Relaxed structures from a DFT study of the bcc Mo(110) / 7.2 N atoms per nm² / hcp Ru(0001) junction

They can include metastable forms and reference structures, such as a clean host or a free molecule. Learned potentials proposed many of the starting structures, and made any amorphous part.

One of the parted halves (Mo15N4Ru75), relaxed in r2SCAN with the first 30 atoms held:
94
Lattice="8.1495 0 0 1.434 11.8578 0 0 0 34" pbc="T T F"
Ru 2.644 1.099 24.497
Ru 5.361 1.099 24.497
Ru 8.077 1.099 24.497
Ru 1.301 3.47 24.497
Ru 4.018 3.47 24.497
Ru 6.734 3.47 24.497
Ru 2.675 5.842 24.497
Ru 5.391 5.842 24.497
Ru 8.108 5.842 24.497
Ru 1.332 8.213 24.497
Ru 4.048 8.213 24.497
Ru 6.765 8.213 24.497
Ru 2.705 10.585 24.497
Ru 5.421 10.585 24.497
Ru 8.138 10.585 24.497
Ru 1.289 1.892 26.618
Ru 4.005 1.892 26.618
Ru 6.722 1.892 26.618
Ru 2.662 4.264 26.618
Ru 5.379 4.264 26.618
Ru 8.095 4.264 26.618
Ru 1.319 6.635 26.618
Ru 4.036 6.635 26.618
Ru 6.752 6.635 26.618
Ru 2.692 9.007 26.618
Ru 5.409 9.007 26.618
Ru 8.125 9.007 26.618
Ru 4.066 11.378 26.618
Ru 6.782 11.378 26.618
Ru 9.499 11.378 26.618
N 2.528 4.313 14.779
N 5.49 4.341 14.804
N 5.422 9.026 14.777
N 9.493 11.312 14.817
Mo 4.017 3.446 15.84
Mo 8.069 1.055 15.895
Mo 1.277 3.432 15.931
Mo 6.76 3.459 15.932
Mo 2.667 5.868 15.934
Mo 4.037 8.227 15.898
Mo 6.793 8.181 15.919
Mo 5.436 10.622 15.916
Mo 8.119 5.848 16.05
Mo 5.367 5.893 15.975
Mo 1.33 8.198 16.018
Mo 2.743 10.534 15.959
Mo 8.102 10.528 15.96
Mo 2.624 1.094 16.051
Mo 5.378 1.108 16.05
Ru 2.659 4.26 18.047
Ru 5.38 4.269 18.044
Ru 5.407 9.005 18.034
Ru 9.499 11.364 18.041
Ru 1.285 1.882 18.143
Ru 4.005 1.88 18.091
Ru 6.72 1.884 18.138
Ru 8.095 4.266 18.14
Ru 1.313 6.634 18.114
Ru 4.029 6.638 18.146
Ru 6.753 6.623 18.118
Ru 2.688 8.994 18.135
Ru 8.126 8.998 18.139
Ru 4.067 11.386 18.122
Ru 6.785 11.388 18.126
Ru 2.648 1.096 20.286
Ru 5.356 1.101 20.286
Ru 8.076 1.087 20.264
Ru 1.308 3.471 20.264
Ru 4.017 3.465 20.256
Ru 6.727 3.473 20.266
Ru 2.673 5.836 20.275
Ru 5.391 5.839 20.274
Ru 8.107 5.841 20.3
Ru 1.328 8.21 20.291
Ru 4.051 8.213 20.267
Ru 6.762 8.206 20.272
Ru 2.706 10.58 20.275
Ru 5.422 10.586 20.271
Ru 8.138 10.582 20.277
Ru 1.289 1.892 22.392
Ru 4.004 1.893 22.391
Ru 6.719 1.891 22.392
Ru 2.662 4.263 22.377
Ru 5.377 4.264 22.373
Ru 8.094 4.264 22.387
Ru 1.319 6.631 22.395
Ru 4.036 6.635 22.39
Ru 6.747 6.633 22.391
Ru 2.693 9.006 22.391
Ru 5.406 9.005 22.379
Ru 8.124 9.007 22.393
Ru 4.065 11.379 22.391
Ru 6.783 11.38 22.39
Ru 9.498 11.378 22.374

One of the parted halves (Mo56N4), relaxed in r2SCAN with the first 28 atoms held:
60
Lattice="8.1495 0 0 1.434 11.8578 0 0 0 34" pbc="T T F"
Mo 1.506 0.423 6.5
Mo 4.519 1.27 6.5
Mo 7.532 2.117 6.5
Mo 2.396 2.964 6.5
Mo 5.409 3.811 6.5
Mo 8.422 4.658 6.5
Mo 3.285 5.505 6.5
Mo 6.298 6.352 6.5
Mo 1.162 7.199 6.5
Mo 4.175 8.046 6.5
Mo 7.188 8.893 6.5
Mo 2.051 9.74 6.5
Mo 5.064 10.587 6.5
Mo 8.077 11.434 6.5
Mo 0 0 8.745
Mo 3.013 0.847 8.745
Mo 6.026 1.694 8.745
Mo 0.889 2.541 8.745
Mo 3.902 3.388 8.745
Mo 6.915 4.235 8.745
Mo 1.779 5.082 8.745
Mo 4.792 5.929 8.745
Mo 7.805 6.776 8.745
Mo 2.668 7.623 8.745
Mo 5.681 8.47 8.745
Mo 8.694 9.317 8.745
Mo 3.558 10.164 8.745
Mo 6.571 11.011 8.745
Mo 7.202 8.906 10.942
Mo 8.063 11.422 10.942
Mo 1.516 0.426 10.988
Mo 4.554 1.287 10.968
Mo 7.554 2.125 11.046
Mo 2.393 2.949 11.011
Mo 5.394 3.828 10.987
Mo 8.436 4.643 10.987
Mo 3.288 5.522 11.011
Mo 6.277 6.346 11.046
Mo 1.127 7.183 10.968
Mo 4.165 8.045 10.988
Mo 2.059 9.734 11.019
Mo 5.056 10.594 11.019
Mo 6.113 1.623 13.099
Mo 7.717 6.848 13.099
Mo 8.656 9.31 13.135
Mo 6.609 11.018 13.135
Mo 3.189 0.834 13.187
Mo 3.932 3.438 13.181
Mo 1.749 5.033 13.181
Mo 2.49 7.636 13.188
Mo 5.761 8.562 13.188
Mo 9.504 11.767 13.188
Mo 0.993 2.291 13.377
Mo 6.915 4.235 13.376
Mo 4.688 6.18 13.377
Mo 3.557 10.163 13.351
N 1.578 0.3 14.193
N 4.103 8.17 14.191
N 0.482 3.964 14.272
N 5.198 4.507 14.271

One of the parted halves (Mo15N3Ru75), relaxed in r2SCAN with the first 30 atoms held:
93
Lattice="8.1495 0 0 1.434 11.8578 0 0 0 34" pbc="T T F"
Ru 2.644 1.099 24.497
Ru 5.361 1.099 24.497
Ru 8.077 1.099 24.497
Ru 1.301 3.47 24.497
Ru 4.018 3.47 24.497
Ru 6.734 3.47 24.497
Ru 2.675 5.842 24.497
Ru 5.391 5.842 24.497
Ru 8.108 5.842 24.497
Ru 1.332 8.213 24.497
Ru 4.048 8.213 24.497
Ru 6.765 8.213 24.497
Ru 2.705 10.585 24.497
Ru 5.421 10.585 24.497
Ru 8.138 10.585 24.497
Ru 1.289 1.892 26.618
Ru 4.005 1.892 26.618
Ru 6.722 1.892 26.618
Ru 2.662 4.264 26.618
Ru 5.379 4.264 26.618
Ru 8.095 4.264 26.618
Ru 1.319 6.635 26.618
Ru 4.036 6.635 26.618
Ru 6.752 6.635 26.618
Ru 2.692 9.007 26.618
Ru 5.409 9.007 26.618
Ru 8.125 9.007 26.618
Ru 4.066 11.378 26.618
Ru 6.782 11.378 26.618
Ru 9.499 11.378 26.618
N 1.288 1.882 14.791
N 5.387 4.271 14.847
N 5.429 9.014 14.79
Mo 2.679 1.077 15.929
Mo 8.064 1.051 15.909
Mo 1.302 3.49 15.909
Mo 5.385 5.886 15.949
Mo 4.027 8.224 15.907
Mo 6.808 8.182 15.923
Mo 5.441 10.606 15.922
Mo 5.38 1.107 16.011
Mo 3.98 3.47 15.954
Mo 6.771 3.452 15.953
Mo 8.12 5.838 16.012
Mo 2.666 5.863 16.008
Mo 1.336 8.211 15.983
Mo 8.136 10.553 16
Mo 2.689 10.569 16.05
Ru 1.289 1.895 18.039
Ru 5.38 4.267 18.044
Ru 5.413 9.004 18.045
Ru 4.01 1.893 18.125
Ru 6.72 1.889 18.13
Ru 2.659 4.273 18.128
Ru 8.096 4.271 18.133
Ru 1.317 6.632 18.095
Ru 4.028 6.638 18.129
Ru 6.754 6.632 18.138
Ru 2.692 9.017 18.114
Ru 8.127 9.01 18.116
Ru 4.065 11.378 18.129
Ru 6.79 11.39 18.11
Ru 9.498 11.363 18.108
Ru 2.643 1.095 20.265
Ru 5.363 1.102 20.28
Ru 8.081 1.092 20.269
Ru 1.304 3.473 20.27
Ru 4.018 3.47 20.267
Ru 6.736 3.47 20.272
Ru 2.674 5.841 20.283
Ru 5.39 5.839 20.27
Ru 8.109 5.841 20.287
Ru 1.332 8.212 20.285
Ru 4.049 8.216 20.271
Ru 6.768 8.213 20.273
Ru 2.705 10.585 20.29
Ru 5.425 10.583 20.263
Ru 8.139 10.582 20.289
Ru 1.289 1.892 22.376
Ru 4.006 1.894 22.389
Ru 6.719 1.893 22.39
Ru 2.663 4.264 22.39
Ru 5.377 4.263 22.37
Ru 8.094 4.264 22.39
Ru 1.319 6.633 22.396
Ru 4.035 6.634 22.391
Ru 6.75 6.634 22.391
Ru 2.695 9.008 22.39
Ru 5.408 9.007 22.376
Ru 8.122 9.008 22.393
Ru 4.066 11.379 22.391
Ru 6.78 11.379 22.392
Ru 9.501 11.381 22.391

One of the parted halves (Mo56N5), relaxed in r2SCAN with the first 28 atoms held:
61
Lattice="8.1495 0 0 1.434 11.8578 0 0 0 34" pbc="T T F"
Mo 1.506 0.423 6.5
Mo 4.519 1.27 6.5
Mo 7.532 2.117 6.5
Mo 2.396 2.964 6.5
Mo 5.409 3.811 6.5
Mo 8.422 4.658 6.5
Mo 3.285 5.505 6.5
Mo 6.298 6.352 6.5
Mo 1.162 7.199 6.5
Mo 4.175 8.046 6.5
Mo 7.188 8.893 6.5
Mo 2.051 9.74 6.5
Mo 5.064 10.587 6.5
Mo 8.077 11.434 6.5
Mo 0 0 8.745
Mo 3.013 0.847 8.745
Mo 6.026 1.694 8.745
Mo 0.889 2.541 8.745
Mo 3.902 3.388 8.745
Mo 6.915 4.235 8.745
Mo 1.779 5.082 8.745
Mo 4.792 5.929 8.745
Mo 7.805 6.776 8.745
Mo 2.668 7.623 8.745
Mo 5.681 8.47 8.745
Mo 8.694 9.317 8.745
Mo 3.558 10.164 8.745
Mo 6.571 11.011 8.745
Mo 1.536 0.416 10.986
Mo 4.521 1.279 10.983
Mo 7.533 2.118 11.022
Mo 2.394 2.956 10.983
Mo 5.38 3.82 10.987
Mo 8.429 4.644 10.966
Mo 3.295 5.519 10.997
Mo 1.134 7.19 10.965
Mo 4.175 8.046 10.977
Mo 7.216 8.903 10.965
Mo 5.055 10.574 10.996
Mo 8.07 11.449 10.966
Mo 6.295 6.343 11.051
Mo 2.054 9.75 11.051
Mo 6.033 1.671 13.128
Mo 0.883 2.564 13.128
Mo 3.003 0.821 13.188
Mo 3.914 3.414 13.188
Mo 1.749 5.074 13.171
Mo 7.776 6.808 13.158
Mo 2.447 7.595 13.204
Mo 5.901 8.499 13.203
Mo 8.722 9.287 13.158
Mo 6.6 11.018 13.171
Mo 6.814 4.251 13.346
Mo 4.667 6.157 13.349
Mo 3.682 9.936 13.349
Mo 1.536 11.842 13.346
N 4.174 8.047 14.122
N 6.54 0.005 14.281
N 8.526 4.226 14.281
N 5.127 4.515 14.299
N 3.222 11.578 14.299

One of the parted halves (Mo15N2Ru75), relaxed in r2SCAN with the first 30 atoms held:
92
Lattice="8.1495 0 0 1.434 11.8578 0 0 0 34" pbc="T T F"
Ru 2.644 1.099 24.497
Ru 5.361 1.099 24.497
Ru 8.077 1.099 24.497
Ru 1.301 3.47 24.497
Ru 4.018 3.47 24.497
Ru 6.734 3.47 24.497
Ru 2.675 5.842 24.497
Ru 5.391 5.842 24.497
Ru 8.108 5.842 24.497
Ru 1.332 8.213 24.497
Ru 4.048 8.213 24.497
Ru 6.765 8.213 24.497
Ru 2.705 10.585 24.497
Ru 5.421 10.585 24.497
Ru 8.138 10.585 24.497
Ru 1.289 1.892 26.618
Ru 4.005 1.892 26.618
Ru 6.722 1.892 26.618
Ru 2.662 4.264 26.618
Ru 5.379 4.264 26.618
Ru 8.095 4.264 26.618
Ru 1.319 6.635 26.618
Ru 4.036 6.635 26.618
Ru 6.752 6.635 26.618
Ru 2.692 9.007 26.618
Ru 5.409 9.007 26.618
Ru 8.125 9.007 26.618
Ru 4.066 11.378 26.618
Ru 6.782 11.378 26.618
Ru 9.499 11.378 26.618
N 5.369 4.281 14.8
N 9.504 11.365 14.799
Mo 8.08 1.111 15.914
Mo 3.986 3.455 15.905
Mo 6.771 3.48 15.921
Mo 5.386 5.889 15.919
Mo 2.74 10.535 15.919
Mo 8.104 10.567 15.914
Mo 2.633 1.073 16.004
Mo 5.344 1.105 16.046
Mo 1.315 3.482 15.992
Mo 2.667 5.852 16.003
Mo 8.113 5.852 16.003
Mo 1.331 8.203 16.001
Mo 4.057 8.205 15.992
Mo 6.774 8.21 15.987
Mo 5.423 10.575 15.988
Ru 5.377 4.265 18.042
Ru 9.5 11.376 18.042
Ru 1.291 1.899 18.106
Ru 3.999 1.88 18.103
Ru 6.718 1.895 18.122
Ru 2.661 4.273 18.115
Ru 8.095 4.272 18.113
Ru 1.318 6.636 18.098
Ru 4.027 6.636 18.122
Ru 6.753 6.638 18.116
Ru 2.686 8.998 18.121
Ru 5.408 9.008 18.095
Ru 8.126 9.004 18.115
Ru 4.064 11.38 18.113
Ru 6.779 11.392 18.108
Ru 2.643 1.093 20.284
Ru 5.36 1.098 20.286
Ru 8.079 1.096 20.261
Ru 1.303 3.472 20.278
Ru 4.018 3.466 20.269
Ru 6.733 3.47 20.267
Ru 2.673 5.842 20.292
Ru 5.392 5.841 20.271
Ru 8.108 5.841 20.287
Ru 1.331 8.209 20.288
Ru 4.05 8.212 20.282
Ru 6.765 8.212 20.278
Ru 2.706 10.582 20.272
Ru 5.422 10.585 20.279
Ru 8.138 10.586 20.269
Ru 1.286 1.891 22.391
Ru 4.005 1.893 22.389
Ru 6.721 1.891 22.389
Ru 2.661 4.263 22.391
Ru 5.378 4.262 22.374
Ru 8.093 4.262 22.39
Ru 1.317 6.635 22.392
Ru 4.036 6.635 22.391
Ru 6.75 6.635 22.392
Ru 2.691 9.008 22.391
Ru 5.408 9.006 22.394
Ru 8.124 9.009 22.391
Ru 4.064 11.381 22.391
Ru 6.783 11.38 22.389
Ru 9.497 11.381 22.374

One of the parted halves (Mo71N7), relaxed in r2SCAN with the first 28 atoms held:
78
Lattice="8.1495 0 0 1.434 11.8578 0 0 0 34" pbc="T T F"
Mo 1.506 0.423 6.5
Mo 4.519 1.27 6.5
Mo 7.532 2.117 6.5
Mo 2.396 2.964 6.5
Mo 5.409 3.811 6.5
Mo 8.422 4.658 6.5
Mo 3.285 5.505 6.5
Mo 6.298 6.352 6.5
Mo 1.162 7.199 6.5
Mo 4.175 8.046 6.5
Mo 7.188 8.893 6.5
Mo 2.051 9.74 6.5
Mo 5.064 10.587 6.5
Mo 8.077 11.434 6.5
Mo 0 0 8.745
Mo 3.013 0.847 8.745
Mo 6.026 1.694 8.745
Mo 0.889 2.541 8.745
Mo 3.902 3.388 8.745
Mo 6.915 4.235 8.745
Mo 1.779 5.082 8.745
Mo 4.792 5.929 8.745
Mo 7.805 6.776 8.745
Mo 2.668 7.623 8.745
Mo 5.681 8.47 8.745
Mo 8.694 9.317 8.745
Mo 3.558 10.164 8.745
Mo 6.571 11.011 8.745
Mo 1.51 0.424 10.982
Mo 4.501 1.286 10.994
Mo 7.522 2.116 10.979
Mo 2.389 2.972 10.999
Mo 5.413 3.787 11.002
Mo 8.416 4.658 10.98
Mo 3.297 5.496 11
Mo 6.287 6.362 11.003
Mo 1.162 7.204 10.98
Mo 4.175 8.064 10.992
Mo 7.197 8.885 11.004
Mo 2.063 9.746 10.98
Mo 5.079 10.569 10.977
Mo 8.07 11.443 10.981
Mo 0.025 0.01 13.203
Mo 3.056 0.829 13.195
Mo 0.898 2.523 13.227
Mo 6.858 4.227 13.241
Mo 1.758 5.098 13.234
Mo 4.787 5.929 13.189
Mo 7.803 6.777 13.247
Mo 2.709 7.633 13.227
Mo 8.673 9.351 13.238
Mo 3.541 10.165 13.212
Mo 6.562 11.015 13.205
Mo 6.031 1.671 13.289
Mo 3.878 3.395 13.314
Mo 5.692 8.46 13.332
Mo 1.539 0.48 15.4
Mo 2.356 2.865 15.439
Mo 8.345 4.526 15.401
Mo 1.215 7.349 15.402
Mo 4.521 1.269 15.511
Mo 7.416 2.114 15.535
Mo 5.323 4.033 15.518
Mo 4.24 7.802 15.522
Mo 7.245 8.981 15.516
Mo 2.14 9.734 15.459
Mo 5.041 10.536 15.528
Mo 8.149 11.414 15.53
Mo 2.951 5.431 15.579
Mo 6.626 6.445 15.619
N 4.792 5.92 16.14
N 5.757 2.436 16.524
N 3.749 9.398 16.508
N 8.174 0.388 16.55
N 6.537 11.133 16.564
N 1.774 4.325 16.838
N 7.837 7.529 16.902
Mo 8.86 5.915 17.399

One of the parted halves (Mo71N6), relaxed in r2SCAN with the first 28 atoms held:
77
Lattice="8.1495 0 0 1.434 11.8578 0 0 0 34" pbc="T T F"
Mo 1.506 0.423 6.5
Mo 4.519 1.27 6.5
Mo 7.532 2.117 6.5
Mo 2.396 2.964 6.5
Mo 5.409 3.811 6.5
Mo 8.422 4.658 6.5
Mo 3.285 5.505 6.5
Mo 6.298 6.352 6.5
Mo 1.162 7.199 6.5
Mo 4.175 8.046 6.5
Mo 7.188 8.893 6.5
Mo 2.051 9.74 6.5
Mo 5.064 10.587 6.5
Mo 8.077 11.434 6.5
Mo 0 0 8.745
Mo 3.013 0.847 8.745
Mo 6.026 1.694 8.745
Mo 0.889 2.541 8.745
Mo 3.902 3.388 8.745
Mo 6.915 4.235 8.745
Mo 1.779 5.082 8.745
Mo 4.792 5.929 8.745
Mo 7.805 6.776 8.745
Mo 2.668 7.623 8.745
Mo 5.681 8.47 8.745
Mo 8.694 9.317 8.745
Mo 3.558 10.164 8.745
Mo 6.571 11.011 8.745
Mo 1.515 0.418 10.985
Mo 4.502 1.286 10.978
Mo 7.524 2.111 10.985
Mo 2.388 2.978 10.998
Mo 5.412 3.787 11.002
Mo 8.418 4.656 10.981
Mo 3.297 5.5 11.002
Mo 6.287 6.356 11.003
Mo 1.166 7.201 10.981
Mo 4.172 8.069 11.002
Mo 7.196 8.879 10.998
Mo 2.059 9.746 10.985
Mo 5.081 10.57 10.978
Mo 8.068 11.438 10.985
Mo 3.035 0.841 13.189
Mo 0.892 2.517 13.232
Mo 6.861 4.218 13.242
Mo 1.761 5.095 13.243
Mo 4.792 5.927 13.193
Mo 7.823 6.76 13.243
Mo 2.723 7.637 13.242
Mo 8.692 9.338 13.232
Mo 6.549 11.014 13.189
Mo 1.434 11.856 13.223
Mo 6.018 1.679 13.264
Mo 3.875 3.403 13.309
Mo 5.709 8.452 13.309
Mo 3.566 10.175 13.264
Mo 1.52 0.498 15.438
Mo 4.521 1.283 15.446
Mo 8.335 4.502 15.415
Mo 1.248 7.353 15.416
Mo 5.063 10.57 15.448
Mo 8.064 11.354 15.44
Mo 7.425 2.055 15.524
Mo 2.339 2.869 15.454
Mo 5.344 4.026 15.519
Mo 4.241 7.827 15.52
Mo 7.244 8.986 15.454
Mo 2.159 9.798 15.525
Mo 2.951 5.423 15.595
Mo 6.635 6.43 15.597
N 4.793 5.927 16.111
N 5.76 2.389 16.509
N 3.824 9.463 16.51
N 1.435 11.856 16.531
N 1.761 4.322 16.858
N 7.824 7.529 16.859
Mo 0.721 5.927 17.393

One of the parted halves (NRu75), relaxed in r2SCAN with the first 30 atoms held:
76
Lattice="8.1495 0 0 1.434 11.8578 0 0 0 34" pbc="T T F"
Ru 2.644 1.099 24.497
Ru 5.361 1.099 24.497
Ru 8.077 1.099 24.497
Ru 1.301 3.47 24.497
Ru 4.018 3.47 24.497
Ru 6.734 3.47 24.497
Ru 2.675 5.842 24.497
Ru 5.391 5.842 24.497
Ru 8.108 5.842 24.497
Ru 1.332 8.213 24.497
Ru 4.048 8.213 24.497
Ru 6.765 8.213 24.497
Ru 2.705 10.585 24.497
Ru 5.421 10.585 24.497
Ru 8.138 10.585 24.497
Ru 1.289 1.892 26.618
Ru 4.005 1.892 26.618
Ru 6.722 1.892 26.618
Ru 2.662 4.264 26.618
Ru 5.379 4.264 26.618
Ru 8.095 4.264 26.618
Ru 1.319 6.635 26.618
Ru 4.036 6.635 26.618
Ru 6.752 6.635 26.618
Ru 2.692 9.007 26.618
Ru 5.409 9.007 26.618
Ru 8.125 9.007 26.618
Ru 4.066 11.378 26.618
Ru 6.782 11.378 26.618
Ru 9.499 11.378 26.618
N 5.418 10.583 17.194
Ru 5.403 8.915 18.137
Ru 3.989 11.426 18.138
Ru 6.852 11.427 18.134
Ru 1.296 1.901 18.192
Ru 6.711 1.892 18.19
Ru 4.006 1.996 18.204
Ru 2.649 4.244 18.2
Ru 5.379 4.261 18.201
Ru 8.094 4.273 18.201
Ru 1.309 6.633 18.201
Ru 4.035 6.648 18.192
Ru 6.761 6.652 18.193
Ru 2.624 8.962 18.211
Ru 8.187 8.959 18.21
Ru 9.495 11.362 18.188
Ru 2.646 1.095 20.22
Ru 5.359 1.093 20.222
Ru 8.076 1.095 20.24
Ru 1.295 3.473 20.236
Ru 4.017 3.479 20.242
Ru 6.737 3.47 20.235
Ru 2.675 5.838 20.241
Ru 5.39 5.845 20.239
Ru 8.106 5.839 20.24
Ru 1.329 8.204 20.246
Ru 4.048 8.211 20.227
Ru 6.761 8.215 20.228
Ru 2.711 10.587 20.223
Ru 8.129 10.589 20.223
Ru 5.421 10.586 20.29
Ru 1.29 1.889 22.371
Ru 4.004 1.894 22.389
Ru 6.718 1.889 22.371
Ru 2.661 4.264 22.379
Ru 5.379 4.265 22.377
Ru 8.093 4.263 22.378
Ru 1.318 6.634 22.38
Ru 4.035 6.64 22.375
Ru 6.75 6.641 22.373
Ru 2.69 9.009 22.392
Ru 5.408 9.004 22.374
Ru 8.125 9.009 22.393
Ru 4.062 11.381 22.376
Ru 6.783 11.381 22.375
Ru 9.498 11.375 22.368

One of the parted halves (Mo71N5), relaxed in r2SCAN with the first 28 atoms held:
76
Lattice="8.1495 0 0 1.434 11.8578 0 0 0 34" pbc="T T F"
Mo 1.506 0.423 6.5
Mo 4.519 1.27 6.5
Mo 7.532 2.117 6.5
Mo 2.396 2.964 6.5
Mo 5.409 3.811 6.5
Mo 8.422 4.658 6.5
Mo 3.285 5.505 6.5
Mo 6.298 6.352 6.5
Mo 1.162 7.199 6.5
Mo 4.175 8.046 6.5
Mo 7.188 8.893 6.5
Mo 2.051 9.74 6.5
Mo 5.064 10.587 6.5
Mo 8.077 11.434 6.5
Mo 0 0 8.745
Mo 3.013 0.847 8.745
Mo 6.026 1.694 8.745
Mo 0.889 2.541 8.745
Mo 3.902 3.388 8.745
Mo 6.915 4.235 8.745
Mo 1.779 5.082 8.745
Mo 4.792 5.929 8.745
Mo 7.805 6.776 8.745
Mo 2.668 7.623 8.745
Mo 5.681 8.47 8.745
Mo 8.694 9.317 8.745
Mo 3.558 10.164 8.745
Mo 6.571 11.011 8.745
Mo 1.511 0.417 10.994
Mo 4.51 1.281 10.982
Mo 7.527 2.112 10.979
Mo 2.39 2.969 11.003
Mo 5.408 3.791 11.001
Mo 8.417 4.661 10.975
Mo 3.297 5.497 10.999
Mo 6.287 6.361 10.999
Mo 1.167 7.197 10.975
Mo 4.176 8.066 11.001
Mo 7.194 8.889 11.003
Mo 2.057 9.746 10.979
Mo 5.074 10.577 10.982
Mo 8.073 11.441 10.994
Mo 0 0 13.237
Mo 3.007 0.833 13.227
Mo 0.885 2.527 13.21
Mo 6.854 4.227 13.227
Mo 1.763 5.09 13.238
Mo 4.793 5.929 13.196
Mo 7.822 6.768 13.238
Mo 2.731 7.631 13.227
Mo 8.7 9.331 13.21
Mo 6.577 11.025 13.227
Mo 6.002 1.696 13.25
Mo 3.871 3.402 13.313
Mo 5.714 8.456 13.313
Mo 3.582 10.162 13.25
Mo 1.479 0.497 15.385
Mo 8.328 4.515 15.391
Mo 1.257 7.343 15.391
Mo 8.106 11.361 15.385
Mo 4.514 1.293 15.462
Mo 7.435 2.055 15.467
Mo 2.322 2.844 15.484
Mo 5.348 4.027 15.521
Mo 4.237 7.832 15.522
Mo 7.262 9.015 15.484
Mo 2.149 9.803 15.466
Mo 5.071 10.566 15.462
Mo 2.956 5.409 15.587
Mo 6.629 6.449 15.587
N 4.793 5.929 16.118
N 5.795 2.361 16.503
N 3.79 9.497 16.503
N 1.753 4.308 16.85
N 7.832 7.549 16.85
Mo 0.72 5.929 17.368

One of the parted halves (N2Ru75), relaxed in r2SCAN with the first 30 atoms held:
77
Lattice="8.1495 0 0 1.434 11.8578 0 0 0 34" pbc="T T F"
Ru 2.644 1.099 24.497
Ru 5.361 1.099 24.497
Ru 8.077 1.099 24.497
Ru 1.301 3.47 24.497
Ru 4.018 3.47 24.497
Ru 6.734 3.47 24.497
Ru 2.675 5.842 24.497
Ru 5.391 5.842 24.497
Ru 8.108 5.842 24.497
Ru 1.332 8.213 24.497
Ru 4.048 8.213 24.497
Ru 6.765 8.213 24.497
Ru 2.705 10.585 24.497
Ru 5.421 10.585 24.497
Ru 8.138 10.585 24.497
Ru 1.289 1.892 26.618
Ru 4.005 1.892 26.618
Ru 6.722 1.892 26.618
Ru 2.662 4.264 26.618
Ru 5.379 4.264 26.618
Ru 8.095 4.264 26.618
Ru 1.319 6.635 26.618
Ru 4.036 6.635 26.618
Ru 6.752 6.635 26.618
Ru 2.692 9.007 26.618
Ru 5.409 9.007 26.618
Ru 8.125 9.007 26.618
Ru 4.066 11.378 26.618
Ru 6.782 11.378 26.618
Ru 9.499 11.378 26.618
N 4.004 3.461 17.173
N 6.753 8.225 17.184
Ru 3.991 1.806 18.136
Ru 2.581 4.297 18.14
Ru 5.437 4.296 18.136
Ru 6.754 6.557 18.134
Ru 5.325 9.066 18.137
Ru 8.187 9.058 18.131
Ru 6.786 1.846 18.208
Ru 1.222 1.859 18.209
Ru 8.095 4.269 18.187
Ru 1.379 6.594 18.199
Ru 3.973 6.684 18.212
Ru 2.68 8.98 18.187
Ru 4.072 11.391 18.187
Ru 9.485 11.374 18.192
Ru 6.789 11.475 18.198
Ru 2.639 1.104 20.227
Ru 5.358 1.109 20.229
Ru 8.079 1.09 20.243
Ru 1.307 3.468 20.229
Ru 6.727 3.475 20.227
Ru 2.678 5.824 20.222
Ru 5.395 5.835 20.201
Ru 8.105 5.842 20.234
Ru 1.322 8.219 20.22
Ru 4.057 8.225 20.223
Ru 2.705 10.578 20.244
Ru 5.424 10.584 20.226
Ru 8.136 10.577 20.224
Ru 4.021 3.47 20.296
Ru 6.766 8.214 20.288
Ru 1.284 1.892 22.394
Ru 4.004 1.888 22.377
Ru 6.721 1.893 22.394
Ru 2.66 4.265 22.382
Ru 5.382 4.271 22.376
Ru 8.094 4.266 22.366
Ru 1.323 6.633 22.386
Ru 4.034 6.637 22.408
Ru 6.748 6.627 22.371
Ru 2.693 9.003 22.369
Ru 5.407 9.009 22.377
Ru 8.126 9.007 22.375
Ru 4.068 11.379 22.369
Ru 6.781 11.385 22.388
Ru 9.495 11.373 22.376

One of the parted halves (Mo71N7), relaxed in r2SCAN with the first 28 atoms held:
78
Lattice="8.1495 0 0 1.434 11.8578 0 0 0 34" pbc="T T F"
Mo 1.506 0.423 6.5
Mo 4.519 1.27 6.5
Mo 7.532 2.117 6.5
Mo 2.396 2.964 6.5
Mo 5.409 3.811 6.5
Mo 8.422 4.658 6.5
Mo 3.285 5.505 6.5
Mo 6.298 6.352 6.5
Mo 1.162 7.199 6.5
Mo 4.175 8.046 6.5
Mo 7.188 8.893 6.5
Mo 2.051 9.74 6.5
Mo 5.064 10.587 6.5
Mo 8.077 11.434 6.5
Mo 0 0 8.745
Mo 3.013 0.847 8.745
Mo 6.026 1.694 8.745
Mo 0.889 2.541 8.745
Mo 3.902 3.388 8.745
Mo 6.915 4.235 8.745
Mo 1.779 5.082 8.745
Mo 4.792 5.929 8.745
Mo 7.805 6.776 8.745
Mo 2.668 7.623 8.745
Mo 5.681 8.47 8.745
Mo 8.694 9.317 8.745
Mo 3.558 10.164 8.745
Mo 6.571 11.011 8.745
Mo 1.507 0.423 10.986
Mo 4.532 1.268 10.985
Mo 7.535 2.132 11.004
Mo 2.399 2.955 10.984
Mo 5.412 3.814 10.979
Mo 8.42 4.649 10.991
Mo 3.275 5.507 10.982
Mo 6.299 6.355 10.994
Mo 1.142 7.215 10.987
Mo 4.174 8.043 10.977
Mo 7.183 8.901 11.012
Mo 2.053 9.728 11.006
Mo 5.065 10.588 10.978
Mo 8.092 11.426 10.999
Mo 3.016 0.856 13.246
Mo 0.86 2.514 13.243
Mo 3.904 3.384 13.218
Mo 6.939 4.264 13.23
Mo 1.771 5.11 13.186
Mo 7.805 6.773 13.206
Mo 2.68 7.637 13.222
Mo 5.698 8.448 13.242
Mo 3.531 10.191 13.238
Mo 6.552 11.005 13.227
Mo 9.578 11.844 13.184
Mo 6.036 1.676 13.265
Mo 4.792 5.914 13.258
Mo 8.695 9.314 13.34
Mo 2.338 3.103 15.363
Mo 8.348 4.732 15.439
Mo 3.204 5.47 15.425
Mo 4.137 8.136 15.428
Mo 5.085 10.511 15.417
Mo 4.566 1.319 15.476
Mo 7.663 1.912 15.515
Mo 1.397 7.288 15.516
Mo 7.155 8.624 15.498
Mo 2.064 10.037 15.531
Mo 7.841 11.333 15.522
Mo 1.873 0.575 15.639
Mo 5.505 3.664 15.554
Mo 5.863 6.244 15.656
N 7.746 6.692 16.029
N 0.034 0.054 16.198
N 7.254 3.507 16.506
N 2.58 8.436 16.556
N 6.614 10.209 16.556
N 3.004 1.677 16.852
N 4.71 5.189 16.884
Mo 3.806 3.448 17.322
